Relaxed structures from a DFT study of Ga on Hf's site near the interface of amorphous HfO2 on amorphous InGaZn4O7

They can include metastable forms and reference structures, such as a clean host or a free molecule. Learned potentials proposed many of the starting structures, and made any amorphous part.

A periodic cell (Ga12Hf39In11O157Zn44, charge +1), relaxed in r2SCAN:
263
Lattice="11 0 0 0 11 0 0 0 26.5684" pbc="T T T"
O 4.393 8.571 0.143
O 10.966 7.075 0.564
O 2.946 6.444 0.651
In 1.517 2.489 0.791
O 6.771 8.937 0.936
O 9.732 9.463 0.889
Zn 0.171 10.765 1.031
Zn 7.338 7.078 1.123
O 6.175 5.515 1.316
Zn 5.909 1.761 1.425
O 1.32 4.439 1.446
Zn 2.857 8.338 1.449
O 1.855 9.93 1.516
O 5.173 10.948 1.528
In 8 10.482 1.583
O 10.883 1.56 1.989
Zn 4.432 6 1.969
Zn 3.327 0.029 2.153
Zn 10.191 7.911 2.188
O 7.82 1.421 2.287
O 2.644 1.844 2.443
Zn 5.539 9.125 2.526
O 5.432 3.198 2.6
Ga 9.323 2.344 2.736
O 8.92 4.11 2.653
Zn 6.946 4.337 2.683
O 8.44 7.239 2.78
O 4.238 7.78 2.876
Zn 1.479 5.151 3.192
O 3.458 5.399 3.606
O 0.136 6.496 3.648
O 7.052 9.948 3.587
Zn 0.999 1.823 3.683
In 3.744 3.194 3.722
O 10.264 9.158 3.92
O 3.999 10.568 4.016
In 9.066 5.689 4.102
Zn 5.794 0.234 4.382
O 1.727 3.504 4.427
Zn 8.217 8.662 4.418
O 9.972 1.871 4.487
O 7.114 4.87 4.608
Ga 3.622 7.029 4.601
O 2.199 8.344 4.577
Zn 10.149 10.935 4.696
Ga 0.415 7.944 4.773
O 5.03 2.051 5.038
O 1.276 0.294 5.088
Ga 2.74 10.024 5.168
Zn 6.371 3.356 5.445
O 8.291 7.192 5.658
O 5.056 7.376 5.711
O 10.07 4.953 5.848
Zn 1.068 4.673 5.899
Zn 9.574 3.06 6.072
Zn 6.543 6.139 6.061
O 8.919 10.42 6.107
O 2.389 6.092 6.254
O 6.014 10.848 6.395
Ga 1.192 1.344 6.639
O 0.108 7.947 6.588
O 7.776 2.428 6.721
Zn 5.372 8.985 6.727
Zn 4.679 1.311 6.775
Ga 7.699 0.515 6.923
O 0.46 2.985 6.928
O 5.366 4.505 6.854
O 3.282 9.48 6.893
In 9.485 6.565 7.298
O 2.861 1.132 7.402
Zn 10.193 9.577 7.354
Zn 3.729 5.305 7.451
Zn 2.02 7.683 7.541
O 0.157 0.275 7.742
O 7.65 5.529 7.944
O 6.361 8.367 8.346
In 6.597 3.662 8.389
O 5.234 2.033 8.519
Ga 2.672 10.466 8.473
O 7.736 0.29 8.741
Zn 0.672 3.897 8.706
O 10.703 5.579 8.717
O 3.531 6.917 8.828
O 9.401 8.404 8.756
O 2.631 4.167 8.86
O 1.516 9.065 8.912
Zn 3.326 2.378 9.215
Zn 4.646 8.389 9.443
Ga 0.278 0.942 9.468
In 6.729 6.485 9.543
Zn 5.782 0.534 9.58
O 4.224 10.277 9.582
O 2.083 0.79 9.843
In 7.719 9.367 9.811
O 10.79 2.625 9.881
O 5.357 4.92 9.995
In 10.915 8.94 10.282
Zn 8.273 1.382 10.396
O 7.374 3.153 10.384
In 3.315 5.525 10.415
Ga 10.264 5.928 10.434
O 10.154 10.891 10.417
O 8.417 6.17 10.842
O 6.096 8.006 10.859
O 6.921 0.007 11.084
O 4.024 2.184 11.089
O 0.522 7.12 11.095
Zn 5.582 3.392 11.348
In 3.372 0.067 11.526
O 8.945 8.924 11.537
Zn 8.395 4.322 11.606
O 10.395 4.595 11.726
Zn 10.805 2.682 11.843
O 1.626 9.913 12.004
O 2.271 4.667 12.055
O 3.708 6.956 12.071
Zn 2.103 8.066 12.081
O 9.098 1.658 12.208
Zn 9.454 10.682 12.28
Zn 2.713 2.733 12.474
Zn 8.212 7.417 12.486
Ga 5.165 8.022 12.533
O 4.721 9.798 12.535
Zn 0.624 5.651 12.914
Zn 6.346 10.823 12.928
O 5.155 4.143 13.106
O 0.956 1.912 13.242
O 3.663 0.99 13.511
O 8.165 4.167 13.544
O 6.481 7.123 13.492
O 6.445 1.708 13.594
Zn 3.515 5.252 13.553
Ga 8.181 2.311 13.714
O 1.365 7.353 13.718
Zn 1.076 10.914 13.689
O 9.478 6.756 13.809
O 10.229 10.075 13.97
Zn 6.445 5.13 14.088
Zn 10.649 8.193 14.295
O 3.027 3.345 14.388
O 7.141 9.703 14.359
Hf 4.819 2.357 14.647
O 0.086 4.585 14.572
O 4.454 8.457 14.777
Zn 4.017 10.448 14.763
O 9.104 1.42 14.975
Hf 1.137 3.038 15.078
Hf 9.279 5.346 15.247
O 2.044 10.134 15.199
Hf 2.528 7.924 15.345
O 3.11 5.993 15.351
Hf 8.711 10.348 15.415
Hf 6.532 7.922 15.56
O 7.321 5.984 15.67
O 5.295 3.942 15.915
O 4.87 0.851 16.023
O 8.312 3.771 16.146
O 0.523 8.101 16.092
O 8.607 8.427 16.162
O 0.055 2.148 16.426
O 7.66 0.472 16.711
O 2.123 3.594 16.827
O 5.296 6.611 16.945
O 10.382 10.522 16.924
Hf 8.999 2.111 17.02
Hf 3.613 4.958 17.053
O 9.848 5.907 17.086
O 5.941 9.143 17.058
O 2.895 8.742 17.189
Ga 1.511 10.133 17.154
Hf 6.736 4.631 17.39
Hf 10.261 7.825 17.602
Hf 5.876 0.138 17.702
O 1.973 0.728 17.885
O 10.09 0.426 18.057
Hf 4.489 7.987 18.193
Hf 1.066 2.396 18.317
O 7.417 2.843 18.291
O 10.177 3.313 18.413
O 4.987 4.276 18.444
O 3.046 6.3 18.445
O 0.618 9.126 18.613
O 7.687 5.839 18.758
O 8.829 8.535 18.939
O 4.644 9.956 18.927
O 7.321 0.136 19.172
O 5.138 1.556 19.207
O 0.168 6.591 19.188
O 2.303 3.817 19.329
Hf 9.544 5.049 19.274
Hf 9.128 10.464 19.716
O 5.595 7.41 19.832
Hf 4.203 3.285 20.059
Hf 1.795 5.643 20.164
Hf 7.192 2.025 20.306
Hf 7.63 7.588 20.29
O 0.636 1.952 20.374
Hf 1.139 8.896 20.5
Hf 4.403 0.008 20.578
O 9.029 1.226 20.634
O 8.562 3.723 20.563
O 2.406 10.418 20.608
O 10.927 4.648 20.816
O 2.652 7.546 20.802
O 8.95 6.362 21.001
O 10.77 10.309 21.038
O 5.897 3.438 21.104
O 3.395 1.73 21.155
O 3.59 5.013 21.255
O 8.272 9.453 21.305
O 6.162 0.542 21.489
Hf 10.078 2.754 21.505
Hf 4.684 7.279 21.696
Hf 1.602 0.876 21.811
O 4.723 9.409 21.835
O 10.97 7.877 22.037
O 6.689 7.917 22.177
O 1.402 5.808 22.372
Hf 10.17 5.864 22.558
O 7.814 2.42 22.683
O 5.769 5.821 22.67
Hf 6.563 9.988 22.722
O 1.678 3.07 22.81
O 10.829 1.155 22.904
Hf 9.951 9.76 22.904
Hf 6.562 3.997 22.988
O 1.477 9.648 22.964
O 10.288 3.88 23.232
Hf 2.9 4.506 23.163
O 3.629 7.326 23.404
Hf 1.587 7.616 23.426
O 8.273 5.411 23.512
O 8.31 10.792 23.54
O 4.622 3.401 23.611
O 2.459 0.877 23.733
O 8.903 8.144 23.757
Hf 7.101 7.027 24.109
O 5.726 0.529 24.249
Hf 0.47 2.436 24.48
O 10.996 6.68 24.502
O 6.089 8.852 24.52
Hf 7.772 1.421 24.627
Hf 4.083 1.803 24.85
O 2.478 5.633 24.824
O 10.744 9.684 24.808
O 7.164 3.486 24.997
Zn 9.107 4.079 24.951
Hf 1.838 10.383 24.963
O 9.541 2.028 25.142
O 5.609 6.069 25.273
O 2.14 8.375 25.254
O 2.373 2.912 25.448
Hf 3.922 7.118 25.483
O 10.966 4.075 25.746
Hf 9.864 8.054 25.674
O 3.65 10.974 25.789
O 8.189 6.993 25.928
O 0.852 0.86 26.024
Hf 5.56 10.137 26.086
O 7.286 0.337 26.314
Zn 5.894 4.345 26.279
O 5.046 2.572 26.407
Hf 1.1 5.615 26.383

A periodic cell (Ga12Hf39In11O157Zn44, charge -1), relaxed in r2SCAN:
263
Lattice="11 0 0 0 11 0 0 0 26.5684" pbc="T T T"
O 4.384 8.625 0.197
O 10.972 7.112 0.577
O 2.95 6.49 0.698
In 1.463 2.509 0.838
O 6.784 8.961 0.921
O 9.723 9.491 0.881
Zn 0.17 10.772 1.04
Zn 7.348 7.098 1.118
O 6.177 5.543 1.337
Zn 5.922 1.781 1.417
O 1.305 4.468 1.48
Zn 2.849 8.361 1.495
O 5.171 10.974 1.545
O 1.845 9.95 1.572
In 8 10.5 1.6
O 10.86 1.566 2.024
Zn 4.433 6.019 1.986
Zn 3.327 0.058 2.155
Zn 10.175 7.93 2.183
O 7.807 1.428 2.345
O 2.629 1.861 2.469
Zn 5.541 9.127 2.501
O 5.417 3.221 2.585
O 8.909 4.119 2.676
Zn 6.934 4.354 2.697
Ga 9.308 2.355 2.78
O 8.434 7.255 2.784
O 4.252 7.792 2.91
Zn 1.482 5.167 3.221
O 3.462 5.407 3.622
O 7.051 9.945 3.58
Zn 0.996 1.836 3.704
In 3.744 3.206 3.73
O 0.126 6.498 3.651
O 10.268 9.169 3.903
O 3.993 10.589 4.01
In 9.05 5.713 4.114
Zn 5.796 0.238 4.357
O 1.728 3.515 4.45
O 9.975 1.877 4.519
Zn 8.222 8.703 4.47
O 7.1 4.88 4.622
Ga 3.625 7.032 4.624
O 2.198 8.348 4.573
Zn 10.16 10.937 4.709
Ga 0.412 7.95 4.757
O 5.04 2.054 5.02
O 1.268 0.29 5.081
Ga 2.743 10.03 5.157
Zn 6.376 3.355 5.456
O 8.277 7.198 5.662
O 5.052 7.366 5.739
Zn 1.052 4.697 5.914
O 10.052 4.963 5.85
Zn 9.569 3.074 6.099
Zn 6.535 6.136 6.098
O 8.901 10.372 6.076
O 2.392 6.101 6.254
O 6.018 10.84 6.366
Ga 1.179 1.366 6.619
O 0.094 7.928 6.56
O 7.777 2.418 6.708
Zn 5.368 8.983 6.75
Zn 4.683 1.298 6.751
Ga 7.703 0.5 6.898
O 0.468 3.013 6.925
O 5.333 4.484 6.851
O 3.317 9.489 6.864
In 9.46 6.579 7.316
O 2.853 1.128 7.354
Zn 10.234 9.576 7.354
Zn 3.721 5.318 7.477
Zn 2.009 7.679 7.529
O 0.051 0.358 7.676
O 7.598 5.546 7.944
In 6.562 3.666 8.398
O 6.342 8.351 8.36
Ga 2.686 10.472 8.433
O 5.225 2.013 8.491
O 7.714 0.275 8.71
Zn 0.659 3.881 8.722
O 10.645 5.524 8.702
O 9.405 8.391 8.71
O 3.491 6.922 8.844
O 1.429 9.138 8.751
O 2.615 4.166 8.859
Zn 3.321 2.379 9.2
Ga 0.249 0.935 9.427
Zn 4.643 8.362 9.502
Zn 5.78 0.531 9.58
In 6.72 6.466 9.605
O 4.215 10.264 9.553
O 2.06 0.796 9.781
In 7.722 9.338 9.772
O 10.766 2.609 9.885
O 5.331 4.895 9.988
In 10.954 8.941 10.27
O 10.1 10.871 10.33
Zn 8.285 1.381 10.352
O 7.364 3.136 10.361
In 3.277 5.511 10.439
Ga 10.29 5.907 10.439
O 8.439 6.122 10.834
O 0.6 7.093 10.939
O 6.068 7.994 10.891
O 4.038 2.138 11.035
O 6.946 10.981 11.057
Zn 5.569 3.361 11.349
In 3.355 0.037 11.482
O 8.951 8.846 11.459
Zn 8.41 4.289 11.61
O 10.423 4.566 11.729
O 1.581 9.836 11.771
Zn 10.821 2.644 11.857
O 2.286 4.577 12.077
O 3.72 6.915 12.053
Zn 2.098 8.016 12.088
O 9.098 1.632 12.181
Zn 9.36 10.64 12.177
Zn 2.747 2.678 12.519
Zn 8.248 7.377 12.504
O 4.708 9.785 12.507
Ga 5.145 7.98 12.651
Zn 6.363 10.778 12.898
Zn 0.566 5.535 13.015
O 5.118 4.06 13.111
O 0.957 1.861 13.248
O 3.686 1.005 13.427
O 6.536 6.994 13.436
O 8.151 4.111 13.514
Zn 3.507 5.235 13.549
Zn 1.03 10.847 13.529
O 6.476 1.642 13.607
O 1.35 7.199 13.625
Ga 8.206 2.282 13.71
O 9.514 6.691 13.816
O 10.211 10.005 13.778
Zn 6.476 5.044 14.051
Zn 10.72 8.158 14.231
O 7.176 9.591 14.239
O 3.005 3.255 14.496
Hf 4.832 2.286 14.649
Zn 4.055 10.332 14.605
O 0.007 4.472 14.68
O 4.581 8.306 14.651
O 2.163 9.808 14.66
O 9.136 1.392 14.976
Hf 1.135 2.969 15.162
O 3.163 5.958 15.305
Hf 8.745 10.294 15.313
Hf 9.334 5.455 15.43
Hf 2.449 7.926 15.372
Hf 6.511 7.836 15.515
O 7.317 5.904 15.66
O 5.307 3.861 15.907
O 4.881 0.736 15.967
O 0.521 7.611 16.017
O 8.541 8.325 16.08
O 8.41 3.797 16.183
O 0.171 1.837 16.446
O 10.414 9.979 16.44
O 7.71 0.375 16.678
O 2.001 3.691 16.906
Hf 9.004 2.057 17.031
Hf 3.616 4.95 17
O 5.325 6.52 16.956
O 5.939 9.093 17
O 2.94 8.562 17.152
O 9.761 6.057 17.305
Hf 6.721 4.586 17.378
Hf 10.204 8.077 17.455
Ga 0.514 10.969 17.494
Hf 5.909 0.067 17.666
O 1.928 0.879 18.112
O 7.388 2.739 18.222
O 10.221 3.537 18.238
Hf 4.496 7.952 18.152
O 10.058 0.893 18.425
O 4.956 4.186 18.424
Hf 0.991 2.571 18.502
O 3.098 6.22 18.478
O 0.165 9.49 18.729
O 7.589 5.743 18.808
O 8.699 8.581 18.907
O 4.689 9.915 18.91
O 7.355 0.122 19.148
O 5.121 1.521 19.205
Hf 9.488 5.124 19.277
O 0.4 6.981 19.364
O 2.298 3.83 19.462
Hf 9.225 10.504 19.689
O 5.61 7.426 19.863
Hf 4.209 3.262 20.074
Hf 7.174 1.962 20.24
Hf 1.861 5.731 20.171
Hf 7.615 7.671 20.319
O 8.574 3.638 20.436
Hf 1.037 8.801 20.423
O 0.567 2.032 20.522
O 2.361 10.358 20.546
Hf 4.34 10.975 20.535
O 10.905 4.747 20.781
O 2.695 7.615 20.809
O 8.9 1.113 20.881
O 8.948 6.411 20.986
O 5.912 3.393 21.123
O 10.83 10.348 21.124
O 3.337 1.69 21.151
O 3.667 5.104 21.247
O 8.318 9.473 21.341
O 6.112 0.55 21.477
Hf 9.954 2.717 21.589
Hf 4.682 7.326 21.691
Hf 1.56 0.778 21.799
O 4.685 9.441 21.871
O 10.953 7.959 22.091
O 6.67 7.989 22.211
O 1.421 5.898 22.373
Hf 10.221 5.891 22.512
O 5.8 5.86 22.695
Hf 6.525 10.058 22.747
O 7.907 2.523 22.768
Hf 9.878 9.843 22.908
O 10.838 1.167 22.971
O 1.783 3.247 22.961
Hf 6.571 4.03 22.989
O 1.617 9.709 22.999
O 10.329 3.918 23.226
Hf 3 4.676 23.173
O 3.613 7.262 23.417
Hf 1.587 7.704 23.441
O 8.306 5.464 23.49
O 4.656 3.457 23.647
O 8.264 10.852 23.597
O 2.38 0.982 23.764
O 8.857 8.22 23.806
Hf 7.103 7.058 24.11
O 5.722 0.566 24.263
Hf 0.552 2.482 24.478
O 0.01 6.719 24.51
O 6.032 8.87 24.55
Hf 7.786 1.499 24.686
O 10.772 9.682 24.779
Hf 4.059 1.867 24.857
Zn 9.145 4.129 24.926
O 2.515 5.646 24.91
O 7.184 3.565 25.021
Hf 1.838 10.429 24.976
O 9.563 2.082 25.159
O 5.607 6.117 25.302
O 2.166 8.416 25.276
Hf 3.926 7.172 25.515
O 2.401 2.9 25.583
Hf 9.866 8.073 25.662
O 3.651 0.014 25.781
O 10.997 4.105 25.759
O 8.204 6.984 25.936
O 0.834 0.87 26.058
Hf 5.554 10.179 26.089
Zn 5.899 4.388 26.286
O 7.269 0.402 26.361
O 5.088 2.594 26.395
Hf 1.109 5.644 26.41

A periodic cell (Ga12Hf39In11O157Zn44, charge -1), relaxed in r2SCAN:
263
Lattice="11 0 0 0 11 0 0 0 26.5684" pbc="T T T"
O 4.382 8.64 0.159
O 10.938 7.132 0.537
O 2.947 6.502 0.679
O 9.715 9.51 0.846
In 1.453 2.515 0.862
O 6.775 8.976 0.9
Zn 7.344 7.112 1.099
Zn 0.165 10.781 1.053
O 6.175 5.552 1.316
Zn 5.898 1.804 1.423
O 1.284 4.486 1.483
Zn 2.857 8.376 1.473
O 1.855 9.968 1.542
O 5.17 10.989 1.522
In 7.987 10.519 1.568
O 10.852 1.572 2.036
Zn 4.424 6.02 1.97
Zn 3.331 0.07 2.16
Zn 10.149 7.931 2.16
O 7.797 1.444 2.307
O 2.62 1.864 2.49
Zn 5.545 9.142 2.487
O 5.39 3.244 2.585
O 8.891 4.121 2.688
Zn 6.915 4.369 2.704
Ga 9.293 2.357 2.789
O 8.418 7.253 2.777
O 4.254 7.802 2.89
Zn 1.469 5.171 3.233
O 3.452 5.419 3.617
O 0.107 6.499 3.643
O 7.054 9.954 3.572
Zn 0.984 1.834 3.728
In 3.735 3.212 3.754
O 10.26 9.169 3.893
O 3.99 10.583 4.01
In 9.035 5.714 4.126
Zn 5.793 0.227 4.38
O 9.953 1.866 4.527
O 1.716 3.524 4.454
Zn 8.211 8.703 4.482
O 7.081 4.869 4.636
Ga 3.637 7.044 4.608
O 2.194 8.339 4.581
Zn 10.144 10.925 4.732
Ga 0.399 7.948 4.752
O 5.032 2.053 5.038
O 1.262 0.282 5.095
Ga 2.743 10.024 5.166
Zn 6.374 3.346 5.497
O 8.267 7.187 5.675
O 5.058 7.364 5.729
Zn 1.041 4.688 5.937
O 10.04 4.949 5.859
Zn 9.558 3.059 6.12
Zn 6.525 6.12 6.12
O 8.895 10.342 6.1
O 2.386 6.077 6.286
O 6.017 10.833 6.377
Ga 1.167 1.345 6.646
O 0.074 7.903 6.552
O 7.77 2.395 6.74
Zn 4.678 1.288 6.772
Zn 5.38 8.969 6.767
Ga 7.704 0.471 6.939
O 0.462 2.997 6.934
O 5.334 4.471 6.899
O 3.328 9.482 6.868
In 9.459 6.558 7.336
O 2.844 1.111 7.372
Zn 10.243 9.541 7.388
Zn 3.702 5.281 7.518
Zn 2.001 7.653 7.529
O 0.021 0.342 7.687
O 7.608 5.504 7.965
In 6.562 3.625 8.448
O 6.365 8.336 8.368
Ga 2.678 10.451 8.441
O 5.211 1.989 8.521
O 7.699 0.242 8.748
Zn 0.637 3.843 8.747
O 10.66 5.513 8.724
O 1.396 9.126 8.713
O 9.422 8.364 8.764
O 2.596 4.143 8.907
O 3.49 6.909 8.864
Zn 3.311 2.355 9.233
Ga 0.213 0.89 9.445
Zn 4.661 8.352 9.488
Zn 5.766 0.496 9.607
In 6.734 6.425 9.618
O 4.189 10.241 9.575
O 2.03 0.774 9.795
In 7.76 9.32 9.831
O 10.671 2.561 9.853
O 5.319 4.872 10.054
In 0.011 8.905 10.322
O 7.349 3.079 10.43
O 10.065 10.849 10.386
Zn 8.293 1.324 10.469
In 3.231 5.545 10.481
Ga 10.313 5.87 10.474
O 8.45 6.068 10.86
O 6.071 7.942 10.875
O 0.607 7.043 11.023
O 4.04 2.07 11.071
O 6.927 10.963 11.088
Zn 5.542 3.343 11.4
In 3.278 10.957 11.52
O 8.994 8.828 11.55
Zn 8.419 4.221 11.655
O 10.415 4.486 11.723
O 1.521 9.752 11.73
Zn 10.77 2.562 11.823
O 2.272 4.559 12.081
O 3.689 6.87 12.16
Zn 9.489 10.585 12.301
O 9.086 1.55 12.369
Zn 2.711 2.66 12.408
Zn 2.053 8.013 12.364
O 4.746 9.699 12.445
Zn 8.337 7.301 12.522
Ga 5.18 7.899 12.612
Zn 6.36 10.833 12.917
O 1.021 1.723 13.022
Zn 0.471 5.39 13.121
O 5.103 3.992 13.219
O 6.611 6.993 13.409
O 3.827 0.877 13.483
O 8.175 4.071 13.572
Zn 3.422 5.174 13.616
O 6.539 1.659 13.797
O 9.571 6.511 13.828
O 1.284 7.004 13.82
Zn 1.053 10.776 13.85
Ga 8.305 2.265 13.964
Zn 6.494 5.058 13.984
O 10.206 9.989 14.012
O 2.346 9.396 14.24
O 7.062 9.683 14.326
O 2.908 3.157 14.388
Zn 10.596 8.064 14.358
Zn 4.17 10.107 14.394
Hf 4.787 2.258 14.688
O 10.908 4.161 14.684
O 4.628 8.155 14.69
Hf 1.121 2.581 15.034
O 9.474 1.526 15.241
Hf 9.299 5.227 15.411
O 3.099 5.832 15.427
Hf 2.447 7.8 15.435
Hf 8.653 10.403 15.41
Hf 6.554 7.843 15.509
O 7.281 5.858 15.621
O 1.426 0.679 15.652
O 8.617 8.294 15.831
O 5.057 3.767 16.07
O 0.564 8.106 16.12
O 4.429 0.658 16.181
O 8.208 3.704 16.233
O 7.307 0.773 16.305
O 1.821 3.352 16.781
Ga 2.667 10.987 16.862
O 5.462 6.656 17.011
O 3.056 9.125 16.976
O 6.033 9.188 16.994
Hf 3.361 4.718 17.11
O 9.772 6.122 17.155
O 9.421 10.227 17.171
Hf 8.731 2.023 17.302
Hf 6.62 4.738 17.399
Hf 10.06 8.181 17.436
Hf 5.904 0.146 17.643
O 10.273 3.635 18.078
Hf 4.506 8.002 18.123
O 2.989 6.446 18.176
O 2.314 1.005 18.303
O 10.298 1.192 18.37
O 7.291 2.986 18.385
O 4.873 4.372 18.497
Hf 0.945 2.398 18.563
O 0.143 9.416 18.734
O 7.617 0.48 18.807
O 7.655 5.833 18.795
O 8.633 8.579 18.919
O 4.739 9.956 18.91
O 5.16 1.56 19.2
O 2.337 3.97 19.168
Hf 9.592 5.188 19.187
O 0.294 6.853 19.326
Hf 9.424 10.579 19.41
O 5.567 7.477 19.799
Hf 4.194 3.288 20.068
Hf 1.816 5.747 20.127
Hf 7.238 2.049 20.32
Hf 7.62 7.641 20.288
O 8.656 3.705 20.438
Hf 1.038 8.836 20.362
Hf 4.344 0.034 20.511
O 2.397 10.351 20.54
O 0.699 2.091 20.566
O 2.728 7.61 20.634
O 9.014 1.145 20.774
O 10.969 4.712 20.751
O 8.991 6.426 20.97
O 5.889 3.46 21.104
O 10.897 10.415 21.061
O 3.358 1.721 21.192
O 3.583 5.047 21.191
O 8.354 9.532 21.252
O 6.195 0.513 21.351
Hf 10.02 2.746 21.552
Hf 4.651 7.426 21.655
Hf 1.594 0.738 21.84
O 4.682 9.496 21.858
O 10.951 8.04 22.058
O 6.671 8.024 22.153
O 1.405 5.983 22.322
Hf 10.221 5.901 22.478
O 5.734 5.914 22.626
O 7.817 2.524 22.658
Hf 6.57 10.066 22.683
Hf 9.833 9.895 22.778
O 10.849 1.185 22.948
O 1.763 3.333 23.016
Hf 6.55 4.099 22.966
O 1.722 9.757 22.999
O 10.292 3.948 23.203
Hf 2.995 4.748 23.152
O 8.258 5.497 23.449
O 3.553 7.291 23.365
Hf 1.522 7.765 23.453
O 8.254 10.902 23.55
O 4.637 3.52 23.649
O 2.349 1.045 23.791
O 8.807 8.282 23.765
Hf 7.087 7.102 24.079
O 5.705 0.617 24.208
Hf 0.544 2.498 24.484
O 10.952 6.737 24.466
O 6.013 8.905 24.499
Hf 7.744 1.527 24.642
O 10.794 9.662 24.669
Hf 4.052 1.917 24.85
Zn 9.133 4.156 24.9
O 2.469 5.69 24.893
O 7.179 3.595 24.969
Hf 1.835 10.456 24.986
O 9.534 2.11 25.099
O 5.581 6.134 25.254
O 2.143 8.439 25.288
Hf 3.898 7.192 25.483
O 2.393 2.917 25.625
Hf 9.841 8.117 25.61
O 10.973 4.127 25.746
O 3.655 0.047 25.762
O 8.177 7.022 25.897
O 0.801 0.882 26.055
Hf 5.546 10.201 26.052
O 7.269 0.401 26.306
Zn 5.902 4.418 26.256
O 5.114 2.616 26.377
Hf 1.087 5.655 26.416
